Relaxed point defects in TlSbP2S6 (P21)

Each is one defect in a periodic cell, named by the atoms that it adds and removes. Nearby atoms may have rearranged, and its site needn't be the most stable one. Unless it was free, the lattice is the bulk crystal's, which may come from another functional.

One interstitial S atom (P12S37Sb6Tl6, charge +4), loosely relaxed in r2SCAN+rVV10:
61
Lattice="6.5916 7.6665 0.0475 6.3327 0 9.6407 6.8505 -7.6665 -9.5458" pbc="T T T"
P 8.736 -3.707 -7.591
S 6.238 -5.921 -7.098
S 10.788 -3.555 -6.979
S 9.357 -6.9 -6.371
P 7.993 -5.376 -6.284
S 12.185 -0.739 -4.942
Sb 11.233 1.647 -4.676
Sb 11.022 -6.095 -4.364
S 7.885 -4.527 -4.442
Sb 8.663 -1.857 -4.159
P 12.015 -1.563 -3.06
P 5.338 -1.503 -3.079
S 3.969 -2.955 -3.037
S 10.555 -3.032 -2.958
S 9.537 0.542 -2.843
S 16.031 0.48 -2.676
S 13.722 -2.28 -2.298
S 7.103 -2.188 -2.199
S 6.124 1.595 -2.164
S 12.552 1.555 -2.125
S 12.475 -6.286 -1.975
P 11.259 0.067 -1.754
P 4.657 0.214 -1.807
P 17.723 -0.098 -1.63
Tl 6.022 4.063 -0.403
S 8.781 -4.335 0.002
S 4.391 -0.443 0.024
S 8.688 3.252 0.043
Tl 11.883 -3.743 0.059
S 17.524 -0.978 0.126
S 11.04 -0.609 0.074
Tl 11.85 3.816 0.11
S 15.488 -4.451 0.169
Tl 7.937 0.008 0.151
Tl 1.199 0.055 0.183
Tl 14.37 0.17 0.159
S 4.288 2.635 1.128
P 8.542 -3.731 1.844
P 8.425 3.941 1.909
S 6.924 5.266 2.111
S 13.914 -2.177 2.249
S 7.119 -2.328 2.258
S 6.105 1.396 2.423
S 12.678 1.617 2.471
S 10.219 -3.083 2.892
S 10.08 4.568 2.903
S 9.267 0.833 3.116
S 15.858 0.788 3.13
P 7.789 2.233 3.192
P 14.437 2.254 3.197
Sb 8.554 -2.161 4.523
S 5.288 -0.723 4.666
S 12.047 -0.678 4.709
Sb 8.441 5.404 4.853
Sb 11.069 1.7 4.981
S 7.438 3.069 5.039
S 14.292 3.128 5.061
S 10.237 4.488 6.519
P 11.609 6.011 6.505
S 9.359 0.805 6.752
S 13.407 5.431 7.261

One interstitial S atom (P12S37Sb6Tl6, charge -2), relaxed in r2SCAN+rVV10:
61
Lattice="6.5916 7.6665 0.0475 6.3327 0 9.6407 6.8505 -7.6665 -9.5458" pbc="T T T"
P 8.82 -4.021 -7.691
S 6.322 -6.154 -7.252
S 10.569 -3.708 -6.661
P 8.014 -5.572 -6.338
S 11.095 -0.855 -6.259
Sb 9.399 -2.065 -5.022
Sb 11.215 1.245 -4.985
Sb 11.068 -6.123 -4.581
S 7.889 -4.789 -4.525
S 13.327 -0.354 -4.177
S 11.094 -3.006 -3.253
S 3.905 -2.991 -3.176
P 5.367 -1.549 -3.133
S 9.671 0.269 -3.008
P 12.46 -1.531 -2.775
S 16.14 0.605 -2.693
S 7.01 -2.256 -2.312
S 6.033 1.539 -2.225
S 12.643 -6.199 -2.106
P 4.622 0.135 -1.866
S 13.882 -2.404 -1.71
P 11.268 0.026 -1.685
P 17.842 0.057 -1.691
S 12.398 1.664 -1.733
Tl 5.269 3.885 -0.056
S 8.597 -4.253 0.046
S 4.375 -0.471 -0.018
Tl 1.195 -0.029 0.047
Tl 7.817 0.078 -0.04
S 8.658 3.322 0.048
Tl 11.795 4.062 0.012
S 15.443 -4.73 0.129
Tl 11.868 -3.876 0.089
S 10.809 -0.768 0.075
S 17.547 -0.568 0.148
Tl 14.329 0.13 0.288
P 8.325 -3.522 1.845
P 8.482 3.913 1.905
S 7.04 -2.009 2.149
S 13.914 -2.469 2.213
S 6.04 1.555 2.426
S 12.313 1.885 2.41
S 7.082 5.328 2.361
S 10.028 -3.098 2.933
S 10.193 4.509 2.869
S 2.605 0.576 3.104
S 9.196 0.814 3.121
S 15.333 1.028 3.188
P 7.738 2.242 3.192
P 14.032 2.563 3.181
S 11.929 -0.636 4.645
Sb 8.545 5.527 4.595
Sb 8.491 -2.045 4.735
S 5.298 -0.788 4.682
Sb 10.893 1.687 4.97
S 7.589 3.127 5.05
S 13.822 3.434 5.041
P 11.718 6.029 6.613
S 10.329 4.575 6.669
S 9.262 0.712 6.765
S 13.495 5.493 7.365

One interstitial S atom (P12S37Sb6Tl6, charge -4), relaxed in r2SCAN+rVV10:
61
Lattice="6.5916 7.6665 0.0475 6.3327 0 9.6407 6.8505 -7.6665 -9.5458" pbc="T T T"
P 8.682 -3.12 -7.746
S 6.715 -5.894 -7.453
P 8.665 -5.286 -7.35
S 10.334 -2.592 -6.629
Sb 10.045 -5.693 -5.122
S 12.276 -0.534 -5.014
Sb 8.626 -2.129 -4.699
Sb 11.409 1.86 -4.682
S 8.031 -4.502 -4.241
P 11.98 -1.418 -3.159
S 4.02 -3.144 -3.058
S 10.558 -2.852 -3.039
P 5.362 -1.651 -3.048
S 9.686 0.982 -2.925
S 16.216 0.583 -2.564
S 13.64 -2.11 -2.371
S 12.795 1.604 -2.253
S 7.113 -2.178 -2.22
S 12.795 -6.134 -1.909
P 11.314 0.274 -1.887
S 5.827 1.449 -1.91
P 4.594 -0.126 -1.675
P 17.988 0.149 -1.668
S 11.022 -0.369 -0.064
Tl 11.991 -3.768 0.025
S 15.224 -2.923 -0.045
Tl 11.964 3.7 -0.006
S 8.777 -4.322 0.07
S 4.441 -1.002 0.074
Tl 7.78 0.015 0.056
Tl 14.566 0.087 0.089
S 8.792 3.154 0.124
Tl 5.09 3.896 0.074
S 17.71 -0.537 0.187
Tl 1.086 -0.417 0.205
S 2.989 1.772 0.697
P 8.56 -3.728 1.933
P 8.513 3.634 2.01
S 7.1 -2.331 2.241
S 6.078 1.346 2.339
S 12.654 1.54 2.4
S 7.035 4.967 2.441
S 13.416 -2.165 2.645
S 10.175 -3.161 2.98
S 10.195 4.246 3.025
S 9.284 0.49 3.131
S 15.842 0.894 3.227
P 7.766 1.903 3.185
P 14.318 2.254 3.187
S 2.626 -0.178 3.4
Sb 8.569 5.476 4.7
Sb 8.061 -2.13 4.762
S 5.694 -0.904 4.767
S 11.933 -0.614 4.84
S 7.744 2.574 5.084
S 13.955 3.091 5.051
Sb 10.473 1.579 5.181
S 10.345 4.686 6.68
P 11.866 6.048 6.657
S 9.162 0.393 6.994
S 13.545 5.225 7.422

One interstitial S atom (P12S37Sb6Tl6, charge +1, atomic moments summing to 0.6 μB), loosely relaxed in r2SCAN+rVV10:
61
Lattice="6.5916 7.6665 0.0475 6.3327 0 9.6407 6.8505 -7.6665 -9.5458" pbc="T T T"
P 8.932 -3.877 -7.755
S 6.193 -5.873 -7.069
S 10.832 -3.89 -7.015
S 9.315 -6.941 -6.364
P 8.005 -5.365 -6.378
S 10.974 -1.577 -6.122
S 12.253 -0.559 -4.861
Sb 8.668 -1.884 -4.704
S 7.947 -4.411 -4.557
Sb 11.123 1.975 -4.561
Sb 11.125 -6.096 -4.519
S 3.882 -3.026 -3.051
P 5.359 -1.612 -3.076
S 10.506 -2.958 -3.026
P 11.954 -1.571 -2.913
S 16.094 0.6 -2.752
S 9.573 0.761 -2.818
S 7.059 -2.283 -2.267
S 12.69 1.564 -2.272
S 13.677 -2.22 -2.22
S 6.095 1.42 -2.185
S 12.55 -6.173 -2.083
P 4.64 0.066 -1.8
P 11.265 0.204 -1.778
P 17.776 0.042 -1.689
Tl 5.405 3.797 -0.194
S 15.161 -4.505 0.027
S 4.364 -0.578 0.031
Tl 11.891 3.88 0.034
S 8.759 -4.254 0.086
Tl 11.982 -3.709 0.135
S 17.526 -0.634 0.135
S 11.067 -0.358 0.085
Tl 1.162 0.023 0.126
Tl 7.863 0.012 0.092
Tl 14.452 0.255 0.142
S 8.778 3.203 0.051
P 8.476 -3.628 1.919
P 8.518 3.815 1.892
S 7.067 -2.223 2.284
S 14.253 -2.164 2.312
S 7.106 5.216 2.254
S 6.13 1.405 2.412
S 12.612 1.66 2.495
S 10.202 4.427 2.935
S 10.138 -3.048 2.999
S 9.31 0.725 3.151
S 15.789 0.97 3.224
P 7.814 2.122 3.174
P 14.307 2.379 3.248
S 5.253 -0.76 4.647
Sb 8.445 -2.063 4.705
S 11.962 -0.759 4.691
Sb 8.58 5.348 4.666
Sb 10.998 1.624 5.043
S 7.591 3.012 5.036
S 14.102 3.225 5.118
S 10.288 4.555 6.597
P 11.684 6.051 6.574
S 9.325 0.681 6.779
S 13.45 5.492 7.32

One interstitial S atom (P12S37Sb6Tl6, charge +3, atomic moments summing to 0.7 μB), loosely relaxed in r2SCAN+rVV10:
61
Lattice="6.5916 7.6665 0.0475 6.3327 0 9.6407 6.8505 -7.6665 -9.5458" pbc="T T T"
P 8.773 -3.764 -7.61
S 6.202 -5.913 -7.097
S 10.787 -3.631 -6.977
S 9.264 -6.942 -6.281
P 7.953 -5.37 -6.278
S 12.178 -0.715 -4.944
Sb 11.2 1.651 -4.672
Sb 11.02 -6.067 -4.397
S 7.82 -4.496 -4.442
Sb 8.62 -1.88 -4.194
P 12.005 -1.554 -3.063
P 5.324 -1.531 -3.096
S 3.941 -2.976 -3.036
S 10.54 -3.023 -2.982
S 9.52 0.545 -2.851
S 16.047 0.542 -2.678
S 13.691 -2.278 -2.292
S 7.09 -2.202 -2.219
S 6.162 1.526 -2.229
S 12.537 1.553 -2.114
S 12.506 -6.211 -2.038
P 11.234 0.068 -1.757
P 4.68 0.198 -1.826
P 17.754 -0.017 -1.653
Tl 5.868 4.139 -0.435
S 8.771 -4.333 0.014
S 4.409 -0.409 0.025
Tl 11.885 -3.742 0.063
S 17.536 -0.788 0.144
S 11.009 -0.615 0.07
Tl 7.941 0.052 0.143
Tl 14.382 0.162 0.132
S 8.752 3.269 0.066
Tl 11.863 3.819 0.111
S 15.463 -4.603 0.196
Tl 1.123 -0.016 0.176
S 4.272 2.421 1.226
P 8.54 -3.713 1.857
P 8.477 3.908 1.918
S 13.981 -2.2 2.215
S 7.116 -2.308 2.25
S 7.019 5.259 2.257
S 6.119 1.359 2.455
S 12.672 1.615 2.459
S 10.217 -3.092 2.897
S 10.142 4.5 2.949
S 9.278 0.798 3.124
S 15.832 0.795 3.147
P 7.825 2.209 3.205
P 14.416 2.27 3.191
Sb 8.525 -2.135 4.558
S 5.21 -0.695 4.622
S 12.024 -0.709 4.689
Sb 8.494 5.392 4.767
Sb 11.102 1.709 5.023
S 7.499 3.05 5.051
S 14.253 3.147 5.056
P 11.669 6.069 6.502
S 10.309 4.53 6.568
S 9.378 0.804 6.749
S 13.504 5.572 7.165

One interstitial S atom (P12S37Sb6Tl6, charge -1, atomic moments summing to 0.6 μB), loosely relaxed in r2SCAN+rVV10:
61
Lattice="6.5916 7.6665 0.0475 6.3327 0 9.6407 6.8505 -7.6665 -9.5458" pbc="T T T"
P 8.858 -3.91 -7.692
S 6.313 -6.012 -7.142
S 10.609 -3.533 -6.667
P 8.069 -5.494 -6.357
S 11.223 -0.695 -5.89
Sb 9.286 -2.12 -4.973
Sb 10.99 1.546 -4.831
Sb 10.992 -6.097 -4.522
S 8.069 -4.701 -4.506
S 13.273 -0.752 -4.372
S 3.878 -2.993 -3.194
P 5.348 -1.559 -3.157
S 10.891 -3.063 -3.135
S 9.593 0.385 -2.928
P 12.349 -1.651 -2.782
S 16.078 0.542 -2.678
S 7 -2.265 -2.343
S 6.002 1.508 -2.197
S 12.547 -6.181 -2.072
S 12.536 1.587 -2.024
P 4.595 0.093 -1.863
P 11.284 0.051 -1.764
S 13.788 -2.419 -1.67
P 17.793 0.027 -1.654
Tl 11.836 3.941 -0.077
S 8.601 -4.214 0.033
S 4.328 -0.561 -0.034
Tl 7.79 0.044 -0.006
S 8.688 3.227 -0.004
Tl 5.347 3.856 -0.029
S 15.468 -4.614 0.134
S 10.902 -0.604 0.062
Tl 1.166 0.059 0.066
Tl 11.825 -3.846 0.192
S 17.534 -0.611 0.187
Tl 14.31 0.147 0.21
P 8.323 -3.513 1.843
P 8.54 3.856 1.843
S 13.919 -2.384 2.245
S 6.974 -2.065 2.171
S 7.212 5.332 2.281
S 6.034 1.577 2.443
S 12.386 1.783 2.38
S 10.288 4.384 2.79
S 10.016 -3.048 2.924
S 2.618 0.651 3.064
S 9.188 0.771 3.132
S 15.457 1.041 3.155
P 7.757 2.234 3.17
P 14.057 2.535 3.153
Sb 8.745 5.448 4.545
S 11.945 -0.65 4.63
Sb 8.436 -2.041 4.728
S 5.244 -0.771 4.693
Sb 10.879 1.653 4.989
S 7.629 3.148 5.025
S 13.877 3.346 5.037
P 11.703 6.035 6.619
S 10.331 4.548 6.659
S 9.246 0.693 6.75
S 13.484 5.499 7.355

One interstitial S atom (P12S37Sb6Tl6, charge -3, atomic moments summing to 0.6 μB), loosely relaxed in r2SCAN+rVV10:
61
Lattice="6.5916 7.6665 0.0475 6.3327 0 9.6407 6.8505 -7.6665 -9.5458" pbc="T T T"
P 8.592 -3.285 -7.682
S 6.471 -5.968 -7.528
P 8.447 -5.483 -7.323
S 10.347 -2.765 -6.731
S 9.16 -7.473 -5.917
S 12.166 -0.595 -5.136
Sb 11.436 1.813 -4.831
Sb 8.821 -2.193 -4.702
Sb 10.501 -5.92 -4.586
S 8.327 -4.588 -4.45
S 3.961 -3.08 -3.171
P 12.07 -1.383 -3.222
P 5.366 -1.612 -3.129
S 10.743 -2.89 -2.965
S 9.745 0.984 -2.974
S 13.856 -1.937 -2.579
S 16.307 0.737 -2.381
S 12.883 1.638 -2.377
S 7.073 -2.28 -2.34
P 11.399 0.329 -1.966
S 5.883 1.463 -1.951
S 12.908 -6.192 -1.72
P 4.631 -0.096 -1.719
P 18.083 0.107 -1.517
S 11.12 -0.289 -0.125
S 14.934 -2.983 0.005
S 4.504 -0.988 0.024
Tl 11.91 3.637 -0.032
S 8.696 -4.272 0.063
Tl 11.896 -3.74 0.09
Tl 7.786 -0.031 0.051
S 8.692 3.176 0.091
Tl 5.008 3.825 0.108
Tl 14.465 0.031 0.174
Tl 7.764 7.03 0.204
S 17.672 -0.659 0.262
S 2.836 1.703 0.724
P 8.433 -3.67 1.911
P 8.518 3.675 1.983
S 6.981 -2.308 2.264
S 6.073 1.396 2.372
S 12.636 1.555 2.421
S 7.06 5.022 2.485
S 13.413 -2.283 2.847
S 10.238 4.29 2.91
S 10.07 -3.078 2.975
S 9.272 0.547 3.138
S 15.842 0.913 3.142
P 7.768 1.968 3.201
P 14.315 2.271 3.179
Sb 8.646 5.474 4.669
Sb 8.253 -2.18 4.767
S 5.482 -0.744 4.804
S 11.959 -0.537 4.788
S 7.749 2.704 5.093
S 14.002 3.092 5.054
Sb 10.528 1.621 5.168
P 11.804 6.08 6.649
S 10.277 4.725 6.766
S 9.195 0.431 6.96
S 13.486 5.222 7.359

Tl in place of one Sb atom (P12S36Sb5Tl7, charge -2), loosely relaxed in r2SCAN+rVV10:
60
Lattice="6.5916 7.6665 0.0475 6.3327 0 9.6407 6.8505 -7.6665 -9.5458" pbc="T T T"
P 8.778 -3.813 -7.712
S 6.264 -6.16 -7.239
S 10.503 -3.329 -6.799
S 9.458 -6.94 -6.495
P 7.977 -5.479 -6.445
Tl 8.783 -1.639 -4.85
S 12.259 -0.692 -4.826
Sb 11.122 -5.998 -4.679
S 7.71 -4.755 -4.59
Sb 11.679 1.757 -4.432
S 3.914 -3.041 -3.05
P 5.357 -1.591 -3.018
S 10.687 -3.051 -2.875
P 12.05 -1.619 -2.947
S 16.149 0.707 -2.804
S 9.699 0.786 -2.733
S 12.662 -6.197 -2.16
S 7.005 -2.283 -2.182
S 13.853 -2.154 -2.23
S 6.057 1.488 -2.121
S 12.767 1.492 -2.025
P 4.625 0.1 -1.772
P 17.824 0.096 -1.778
P 11.304 0.09 -1.703
Tl 11.987 -3.867 -0.022
S 17.551 -0.597 0.046
Tl 1.171 0.039 0.04
S 15.297 -4.572 0.085
S 8.715 -4.298 0.078
S 11.065 -0.557 0.138
S 4.36 -0.55 0.058
Tl 7.919 0.025 0.07
S 8.724 3.295 0.083
Tl 5.154 3.851 0.082
Tl 11.903 3.861 0.093
Tl 14.455 -0.002 0.348
P 8.48 -3.664 1.915
P 8.482 3.948 1.915
S 13.679 -2.413 2.118
S 7.074 -2.254 2.273
S 7.063 5.335 2.28
S 6.082 1.563 2.41
S 12.644 1.645 2.543
S 10.161 -3.062 2.948
S 10.151 4.538 2.958
S 15.906 0.961 3.148
S 9.248 0.828 3.173
P 7.781 2.255 3.19
P 14.417 2.292 3.239
S 5.323 -0.699 4.599
Sb 8.529 -2.156 4.732
S 11.921 -0.713 4.74
Sb 8.483 5.508 4.74
Sb 10.999 1.649 5.063
S 7.543 3.13 5.051
S 14.152 3.174 5.1
S 10.279 4.624 6.547
P 11.703 6.087 6.506
S 9.304 0.705 6.804
S 13.419 5.446 7.293

Tl in place of one Sb atom (P12S36Sb5Tl7, charge -1, atomic moments summing to 0.7 μB), relaxed in r2SCAN+rVV10:
60
Lattice="6.5916 7.6665 0.0475 6.3327 0 9.6407 6.8505 -7.6665 -9.5458" pbc="T T T"
P 8.784 -3.772 -7.672
S 6.275 -6.117 -7.241
S 10.518 -3.244 -6.776
S 9.464 -6.91 -6.503
P 7.984 -5.463 -6.421
Tl 8.824 -1.771 -4.877
S 12.305 -0.653 -4.851
Sb 11.152 -6.024 -4.654
S 7.702 -4.739 -4.564
Sb 11.651 1.771 -4.413
S 3.952 -3.04 -3.057
P 5.377 -1.569 -3.051
S 10.658 -3.004 -2.984
P 12.056 -1.573 -2.985
S 16.14 0.689 -2.805
S 9.669 0.763 -2.768
S 7.066 -2.24 -2.259
S 12.634 -6.168 -2.15
S 13.804 -2.181 -2.22
S 6.033 1.513 -2.115
S 12.722 1.51 -2.015
P 4.625 0.099 -1.781
P 17.814 0.099 -1.765
P 11.27 0.092 -1.713
Tl 11.99 -3.83 -0.001
S 4.363 -0.571 0.045
Tl 1.181 0.05 0.049
S 15.29 -4.495 0.117
S 8.748 -4.378 0.089
S 11.032 -0.575 0.119
S 17.552 -0.585 0.064
Tl 7.892 0.056 0.088
S 8.757 3.291 0.076
Tl 5.169 3.866 0.08
Tl 11.921 3.923 0.055
Tl 14.445 0.018 0.319
P 8.506 -3.738 1.922
P 8.497 3.941 1.909
S 13.692 -2.358 2.203
S 7.109 -2.314 2.269
S 7.086 5.339 2.266
S 6.066 1.578 2.413
S 12.605 1.635 2.528
S 10.178 -3.145 2.972
S 10.167 4.528 2.96
S 9.232 0.816 3.172
S 15.828 0.835 3.225
P 7.777 2.253 3.185
P 14.374 2.234 3.258
S 5.337 -0.708 4.61
Sb 8.529 -2.192 4.719
S 11.947 -0.681 4.722
Sb 8.514 5.496 4.716
S 7.555 3.129 5.048
Sb 10.964 1.662 5.059
S 14.134 3.146 5.108
P 11.708 6.084 6.524
S 10.276 4.629 6.561
S 9.295 0.686 6.8
S 13.418 5.432 7.311

Tl in place of one P atom (P11S36Sb6Tl7, charge +2), loosely relaxed in r2SCAN+rVV10:
60
Lattice="6.5916 7.6665 0.0475 6.3327 0 9.6407 6.8505 -7.6665 -9.5458" pbc="T T T"
P 8.837 -3.384 -7.903
S 10.295 -3.486 -6.521
Tl 7.321 -5.965 -6.085
S 12.001 -0.609 -4.992
Sb 9.022 -2.026 -4.789
Sb 10.819 1.732 -4.506
S 7.447 -3.743 -3.852
S 10.647 -3.005 -3.084
P 5.293 -1.56 -3.133
P 12.029 -1.477 -3.084
S 3.91 -2.998 -3.014
S 16.285 0.635 -2.683
S 9.445 0.651 -2.703
S 7.098 -2.346 -2.363
S 13.753 -2.058 -2.338
S 6.185 1.479 -2.18
S 12.547 1.597 -2.182
S 12.849 -6.167 -1.982
P 4.772 0.108 -1.756
P 11.228 0.126 -1.764
P 18.016 0.167 -1.718
Tl 11.88 -3.806 -0.133
S 8.737 -4.352 0.001
Tl 14.34 0.218 0.04
Tl 5.502 3.703 -0.032
S 15.343 -4.397 0.124
S 4.609 -0.576 0.071
S 11.044 -0.554 0.06
Tl 1.438 -0.143 0.078
Tl 11.829 3.85 0.078
Tl 7.918 0.093 0.245
S 8.769 3.194 0.155
S 17.703 -0.474 0.307
S 18.517 1.047 1.426
P 8.516 -3.751 1.852
P 8.554 3.819 2.009
S 7.14 -2.302 2.256
S 13.678 -2.259 2.255
S 7.154 5.265 2.372
S 6.12 1.497 2.493
S 12.532 1.673 2.452
S 10.199 -3.176 2.906
S 10.26 4.431 2.99
S 2.811 0.283 3.159
S 9.282 0.727 3.215
S 15.656 0.781 3.193
P 14.274 2.276 3.181
P 7.826 2.177 3.332
Sb 8.512 -2.13 4.562
Sb 8.665 5.615 4.597
S 11.947 -0.698 4.685
Sb 4.4 1.341 4.724
S 5.597 -0.904 4.806
Sb 10.906 1.692 5.109
S 7.707 3.045 5.142
S 14.212 3.149 5.066
P 11.838 5.985 6.749
S 10.318 4.657 6.758
S 9.38 0.699 6.921
S 13.535 5.32 7.533

Tl in place of one P atom (P11S36Sb6Tl7, charge +4), loosely relaxed in r2SCAN+rVV10:
60
Lattice="6.5916 7.6665 0.0475 6.3327 0 9.6407 6.8505 -7.6665 -9.5458" pbc="T T T"
S 12.647 0.558 -8.355
P 8.772 -3.401 -7.806
S 10.231 -3.556 -6.42
Tl 7.362 -5.912 -5.773
S 12.04 -0.582 -4.963
Sb 9.106 -1.949 -4.724
Sb 10.788 1.832 -4.451
S 7.467 -3.574 -3.708
S 10.708 -2.969 -3.05
P 5.189 -1.534 -3.055
P 12.095 -1.447 -3.074
S 3.844 -2.994 -2.958
S 9.473 0.649 -2.681
S 16.316 0.757 -2.707
S 13.823 -2.029 -2.323
S 7.024 -2.209 -2.248
S 12.579 1.649 -2.167
S 6.048 1.449 -2.007
S 12.941 -6.224 -1.84
P 4.494 0.211 -1.845
P 11.283 0.152 -1.758
P 17.988 0.226 -1.75
S 8.757 -4.318 -0.061
Tl 11.929 -3.693 -0.118
Tl 1.291 -0.417 -0.088
S 3.932 -0.379 0.024
Tl 14.344 0.235 0.027
S 11.106 -0.524 0.077
S 8.792 3.098 0.096
Tl 5.314 3.603 0.109
Tl 11.834 3.826 0.084
S 15.232 -4.459 0.242
Tl 8.017 -0.001 0.182
S 17.643 -0.555 0.274
P 8.553 -3.737 1.792
P 8.579 3.758 1.932
S 7.237 5.276 2.21
S 7.172 -2.305 2.253
S 13.679 -2.194 2.328
S 6.135 1.374 2.417
S 12.628 1.623 2.463
S 10.255 -3.151 2.83
S 10.264 4.347 2.979
S 15.856 0.856 3.109
P 14.381 2.276 3.143
S 2.802 0.247 3.171
S 9.304 0.749 3.157
P 7.795 2.168 3.283
Sb 8.613 -2.084 4.456
Sb 8.658 5.591 4.545
Sb 4.49 1.317 4.589
S 11.9 -0.735 4.733
S 5.711 -0.923 4.866
Sb 10.982 1.681 4.935
S 14.342 3.131 5.038
S 7.536 3.064 5.053
S 9.252 0.816 6.678
S 10.335 4.665 6.737
P 11.801 6.031 6.788
S 13.438 5.326 7.795

Tl in place of one P atom (P11S36Sb6Tl7, charge -2), relaxed in r2SCAN+rVV10:
60
Lattice="6.5916 7.6665 0.0475 6.3327 0 9.6407 6.8505 -7.6665 -9.5458" pbc="T T T"
P 8.874 -3.725 -7.844
S 12.174 1.393 -7.226
Tl 7.904 -5.772 -6.726
S 10.552 -3.163 -6.735
S 12.151 -0.716 -4.875
Sb 11.18 1.643 -4.889
Sb 8.937 -2.376 -4.849
Sb 10.78 -5.978 -4.581
S 8.323 -4.717 -4.331
S 3.968 -3.008 -3.103
P 5.381 -1.548 -3.139
S 10.606 -2.981 -2.877
P 12.001 -1.489 -2.941
S 16.177 0.474 -2.651
S 9.548 0.73 -2.702
S 7.102 -2.183 -2.375
S 13.707 -2.161 -2.181
S 6.033 1.532 -2.196
S 12.708 1.566 -2.051
S 12.592 -6.094 -1.851
P 4.645 0.113 -1.857
P 11.247 0.223 -1.736
P 17.922 0.03 -1.631
S 15.484 -4.03 -0.134
Tl 1.232 0.002 -0.079
Tl 11.989 3.91 -0.086
S 4.385 -0.542 -0.024
Tl 7.894 0.083 0.006
Tl 5.406 3.829 -0.043
S 8.745 -4.397 0.125
Tl 11.9 -3.712 0.103
S 17.583 -0.802 0.115
S 11.04 -0.482 0.114
S 8.866 3.249 0.086
Tl 14.34 -0.027 0.174
P 8.474 -3.707 1.939
P 8.577 3.893 1.917
S 7.128 -2.238 2.25
S 7.201 5.351 2.243
S 13.763 -2.383 2.376
S 6.086 1.604 2.365
S 12.504 1.738 2.462
S 10.139 -3.177 3.025
S 10.252 4.471 2.977
S 9.214 0.774 3.114
S 2.933 0.21 3.218
P 7.765 2.245 3.187
S 15.505 0.771 3.347
P 14.212 2.349 3.285
S 11.924 -0.649 4.647
Sb 8.638 5.579 4.628
Sb 8.471 -2.102 4.731
S 5.719 -0.544 4.801
Sb 10.848 1.672 4.956
S 7.636 3.076 5.041
S 14.017 3.252 5.129
S 10.488 4.693 6.465
P 11.917 6.147 6.572
S 9.274 0.672 6.764
S 13.584 5.438 7.462

Tl in place of one P atom (P11S36Sb6Tl7, charge -4), loosely relaxed in r2SCAN+rVV10:
60
Lattice="6.5916 7.6665 0.0475 6.3327 0 9.6407 6.8505 -7.6665 -9.5458" pbc="T T T"
S 6.026 -6.077 -7.389
P 7.842 -4.957 -7.089
S 6.995 -3.01 -6.682
S 10.6 -3.555 -6.338
Sb 11.408 1.731 -5.043
Sb 8.893 -2.502 -4.875
S 12.289 -0.654 -4.904
Sb 10.575 -5.718 -4.749
S 8.425 -4.74 -3.973
S 3.989 -2.928 -3.119
P 5.399 -1.5 -3.117
P 12.072 -1.417 -2.936
S 10.698 -2.875 -2.795
S 9.589 0.828 -2.813
S 16.243 0.333 -2.632
S 7.096 -2.137 -2.298
S 13.791 -2.032 -2.169
S 12.684 1.722 -2.185
S 6.045 1.603 -2.112
S 12.733 -6.23 -1.998
P 4.696 0.142 -1.805
P 11.257 0.325 -1.827
P 18.044 -0.052 -1.747
Tl 14.384 0.542 -0.157
Tl 11.887 3.986 -0.141
S 8.757 -4.189 -0.012
Tl 11.921 -3.732 -0.033
S 4.46 -0.505 0.035
S 11.091 -0.328 0.043
Tl 7.956 0.084 -0.046
S 17.893 -0.804 0.1
Tl 1.243 -0.191 0.051
S 8.745 3.264 0.103
Tl 5.088 3.545 0.192
S 14.811 -4.894 0.535
Tl 15.37 -2.156 1.05
P 8.537 -3.63 1.87
P 8.553 3.814 1.978
S 7.096 -2.239 2.163
S 12.633 1.666 2.331
S 6.134 1.463 2.387
S 7.166 5.264 2.366
S 10.15 -3.098 2.936
S 10.266 4.467 2.923
S 2.728 0.32 3.138
S 15.752 0.855 3.123
P 14.318 2.336 3.125
S 9.27 0.711 3.151
P 7.784 2.15 3.253
Sb 8.73 5.918 4.439
Sb 8.126 -2.059 4.726
S 5.614 -1.041 4.705
S 12.008 -0.522 4.717
Sb 10.765 1.738 5.042
S 14.06 3.149 5.003
S 7.721 2.965 5.059
P 11.881 5.877 6.607
S 10.374 4.551 6.693
S 9.295 0.742 6.871
S 13.649 5.251 7.363

Tl in place of one P atom (P11S36Sb6Tl7, charge +3, atomic moments summing to 0.7 μB), loosely relaxed in r2SCAN+rVV10:
60
Lattice="6.5916 7.6665 0.0475 6.3327 0 9.6407 6.8505 -7.6665 -9.5458" pbc="T T T"
P 8.799 -3.433 -7.844
S 10.259 -3.554 -6.46
Tl 7.354 -5.979 -5.854
S 12.003 -0.595 -4.957
Sb 9.084 -1.988 -4.765
Sb 10.77 1.828 -4.451
S 7.472 -3.656 -3.796
S 10.663 -2.985 -3.055
P 5.278 -1.533 -3.113
P 12.05 -1.463 -3.064
S 3.886 -2.957 -2.994
S 16.239 0.64 -2.747
S 9.451 0.658 -2.677
S 7.083 -2.288 -2.315
S 13.766 -2.054 -2.3
S 6.176 1.503 -2.181
S 12.56 1.633 -2.172
S 12.805 -6.17 -1.933
P 11.252 0.149 -1.757
P 4.735 0.156 -1.776
P 17.957 0.181 -1.804
Tl 11.909 -3.72 -0.128
S 8.765 -4.333 -0.036
Tl 14.306 0.247 0.042
Tl 5.421 3.626 0.002
S 4.523 -0.501 0.067
S 11.072 -0.516 0.08
Tl 1.487 -0.215 0.051
S 8.753 3.147 0.137
Tl 11.803 3.867 0.074
S 15.263 -4.492 0.207
Tl 7.94 0.062 0.208
S 17.612 -0.556 0.262
S 18.604 0.785 1.335
P 8.55 -3.727 1.813
P 8.534 3.789 1.982
S 7.162 -2.296 2.245
S 13.69 -2.24 2.295
S 7.142 5.241 2.322
S 6.123 1.429 2.462
S 12.593 1.678 2.457
S 10.236 -3.129 2.859
S 10.235 4.394 2.985
S 2.796 0.25 3.134
S 15.783 0.845 3.138
P 14.342 2.294 3.149
S 9.299 0.732 3.201
P 7.811 2.157 3.321
Sb 8.566 -2.057 4.488
Sb 4.438 1.307 4.625
Sb 8.634 5.584 4.582
S 11.947 -0.694 4.696
S 5.642 -0.943 4.812
S 14.325 3.154 5.044
Sb 10.946 1.703 5.085
S 7.628 3.033 5.117
S 10.293 4.646 6.729
P 11.81 5.976 6.75
S 9.366 0.759 6.881
S 13.454 5.308 7.651
